Relaxed structures: Zr6ZnBi2

In Zr6ZnBi2, every Zr atom was replaced by Nb or Hf. Each began in the structure of Zr6ZnBi2, and the atoms and the lattice relaxed within its symmetry.

Zr6ZnBi2 (P-62m), relaxed in r2SCAN (our DFT code):
{"group": "P-62m", "cell": {"a": 7.785, "c": 3.899}, "sites": [["Bi", "2d", "1/3", "2/3", 0.5], ["Zn", "1a", 0, 0, 0], ["Zr", "3f", 0, 0.3966, 0], ["Zr", "3g", 0, 0.7611, 0.5]]}

Zr6ZnBi2 (P-62m), relaxed in PBEsol (our DFT code):
{"group": "P-62m", "cell": {"a": 7.728, "c": 3.835}, "sites": [["Bi", "2d", "1/3", "2/3", 0.5], ["Zn", "1a", 0, 0, 0], ["Zr", "3f", 0, 0.3957, 0], ["Zr", "3g", 0, 0.7597, 0.5]]}

Zr6ZnBi2 (P-62m), relaxed in WC (GPAW):
{"group": "P-62m", "cell": {"a": 7.723, "c": 3.844}, "sites": [["Bi", "2d", "1/3", "2/3", 0.5], ["Zn", "1a", 0, 0, 0], ["Zr", "3f", 0, 0.3959, 0], ["Zr", "3g", 0, 0.7598, 0.5]]}

Zr6ZnBi2 (P-62m), relaxed in mBEEF (VASP):
{"group": "P-62m", "cell": {"a": 7.766, "c": 3.854}, "sites": [["Bi", "2d", "1/3", "2/3", 0.5], ["Zn", "1a", 0, 0, 0], ["Zr", "3f", 0, 0.3976, 0], ["Zr", "3g", 0, 0.7596, 0.5]]}

Zr6ZnBi2 (P-62m), relaxed in r2SCAN+SOC (our DFT code):
{"group": "P-62m", "cell": {"a": 7.779, "c": 3.898}, "sites": [["Bi", "2d", "1/3", "2/3", 0.5], ["Zn", "1a", 0, 0, 0], ["Zr", "3f", 0, 0.3966, 0], ["Zr", "3g", 0, 0.7611, 0.5]]}

Zr6ZnBi2 (P-62m), relaxed in HSE06 (our DFT code):
{"group": "P-62m", "cell": {"a": 7.758, "c": 3.89}, "sites": [["Bi", "2d", "1/3", "2/3", 0.5], ["Zn", "1a", 0, 0, 0], ["Zr", "3f", 0, 0.3982, 0], ["Zr", "3g", 0, 0.7607, 0.5]]}

Zr6ZnBi2 (P-62m), relaxed in LDA (SIESTA):
{"group": "P-62m", "cell": {"a": 7.672, "c": 3.821}, "sites": [["Bi", "2d", "1/3", "2/3", 0.5], ["Zn", "1a", 0, 0, 0], ["Zr", "3f", 0, 0.3946, 0], ["Zr", "3g", 0, 0.7603, 0.5]]}

Nb6ZnBi2 (P-62m), relaxed in PBEsol (our DFT code):
{"group": "P-62m", "cell": {"a": 7.539, "c": 3.486}, "sites": [["Bi", "2d", "1/3", "2/3", 0.5], ["Nb", "3f", 0, 0.3551, 0], ["Nb", "3g", 0, 0.7526, 0.5], ["Zn", "1a", 0, 0, 0]]}

Nb6ZnBi2 (P-62m), relaxed in mBEEF (VASP):
{"group": "P-62m", "cell": {"a": 7.521, "c": 3.505}, "sites": [["Bi", "2d", "1/3", "2/3", 0.5], ["Nb", "3f", 0, 0.3548, 0], ["Nb", "3g", 0, 0.7538, 0.5], ["Zn", "1a", 0, 0, 0]]}

Nb6ZnBi2 (P-62m), relaxed in r2SCAN+SOC (our DFT code):
{"group": "P-62m", "cell": {"a": 7.577, "c": 3.539}, "sites": [["Bi", "2d", "1/3", "2/3", 0.5], ["Nb", "3f", 0, 0.3547, 0], ["Nb", "3g", 0, 0.7541, 0.5], ["Zn", "1a", 0, 0, 0]]}

Hf6ZnBi2 (P-62m), relaxed in PBEsol (our DFT code):
{"group": "P-62m", "cell": {"a": 7.631, "c": 3.81}, "sites": [["Bi", "2d", "1/3", "2/3", 0.5], ["Hf", "3f", 0, 0.3906, 0], ["Hf", "3g", 0, 0.7616, 0.5], ["Zn", "1a", 0, 0, 0]]}

Hf6ZnBi2 (P-62m), relaxed in WC (GPAW):
{"group": "P-62m", "cell": {"a": 7.638, "c": 3.824}, "sites": [["Bi", "2d", "1/3", "2/3", 0.5], ["Hf", "3f", 0, 0.3912, 0], ["Hf", "3g", 0, 0.7619, 0.5], ["Zn", "1a", 0, 0, 0]]}

Hf6ZnBi2 (P-62m), relaxed in mBEEF (VASP):
{"group": "P-62m", "cell": {"a": 7.613, "c": 3.804}, "sites": [["Bi", "2d", "1/3", "2/3", 0.5], ["Hf", "3f", 0, 0.3909, 0], ["Hf", "3g", 0, 0.7622, 0.5], ["Zn", "1a", 0, 0, 0]]}

Hf6ZnBi2 (P-62m), relaxed in r2SCAN+SOC (our DFT code):
{"group": "P-62m", "cell": {"a": 7.654, "c": 3.862}, "sites": [["Bi", "2d", "1/3", "2/3", 0.5], ["Hf", "3f", 0, 0.3925, 0], ["Hf", "3g", 0, 0.763, 0.5], ["Zn", "1a", 0, 0, 0]]}

Hf6ZnBi2 (P-62m), relaxed in HSE06 (our DFT code):
{"group": "P-62m", "cell": {"a": 7.666, "c": 3.883}, "sites": [["Bi", "2d", "1/3", "2/3", 0.5], ["Hf", "3f", 0, 0.3941, 0], ["Hf", "3g", 0, 0.7629, 0.5], ["Zn", "1a", 0, 0, 0]]}

Hf6ZnBi2 (P-62m), relaxed in LDA (SIESTA):
{"group": "P-62m", "cell": {"a": 7.556, "c": 3.775}, "sites": [["Bi", "2d", "1/3", "2/3", 0.5], ["Hf", "3f", 0, 0.3892, 0], ["Hf", "3g", 0, 0.7624, 0.5], ["Zn", "1a", 0, 0, 0]]}

Nb6ZnBi2 (P-62m), held on the lattice of Zr6ZnBi2, relaxed in r2SCAN (our DFT code):
{"group": "P-62m", "cell": {"a": 7.785, "c": 3.899}, "sites": [["Bi", "2d", "1/3", "2/3", 0.5], ["Nb", "3f", 0, 0.3446, 0], ["Nb", "3g", 0, 0.7668, 0.5], ["Zn", "1a", 0, 0, 0]]}

Nb6ZnBi2 (P-62m), held on the lattice of Zr6ZnBi2, relaxed in PBEsol (our DFT code):
{"group": "P-62m", "cell": {"a": 7.728, "c": 3.835}, "sites": [["Bi", "2d", "1/3", "2/3", 0.5], ["Nb", "3f", 0, 0.3463, 0], ["Nb", "3g", 0, 0.7649, 0.5], ["Zn", "1a", 0, 0, 0]]}

Nb6ZnBi2 (P-62m), held on the lattice of Zr6ZnBi2, relaxed in mBEEF (VASP):
{"group": "P-62m", "cell": {"a": 7.766, "c": 3.854}, "sites": [["Bi", "2d", "1/3", "2/3", 0.5], ["Nb", "3f", 0, 0.3433, 0], ["Nb", "3g", 0, 0.7662, 0.5], ["Zn", "1a", 0, 0, 0]]}

Nb6ZnBi2 (P-62m), held on the lattice of Zr6ZnBi2, relaxed in r2SCAN+SOC (our DFT code):
{"group": "P-62m", "cell": {"a": 7.779, "c": 3.898}, "sites": [["Bi", "2d", "1/3", "2/3", 0.5], ["Nb", "3f", 0, 0.344, 0], ["Nb", "3g", 0, 0.7665, 0.5], ["Zn", "1a", 0, 0, 0]]}
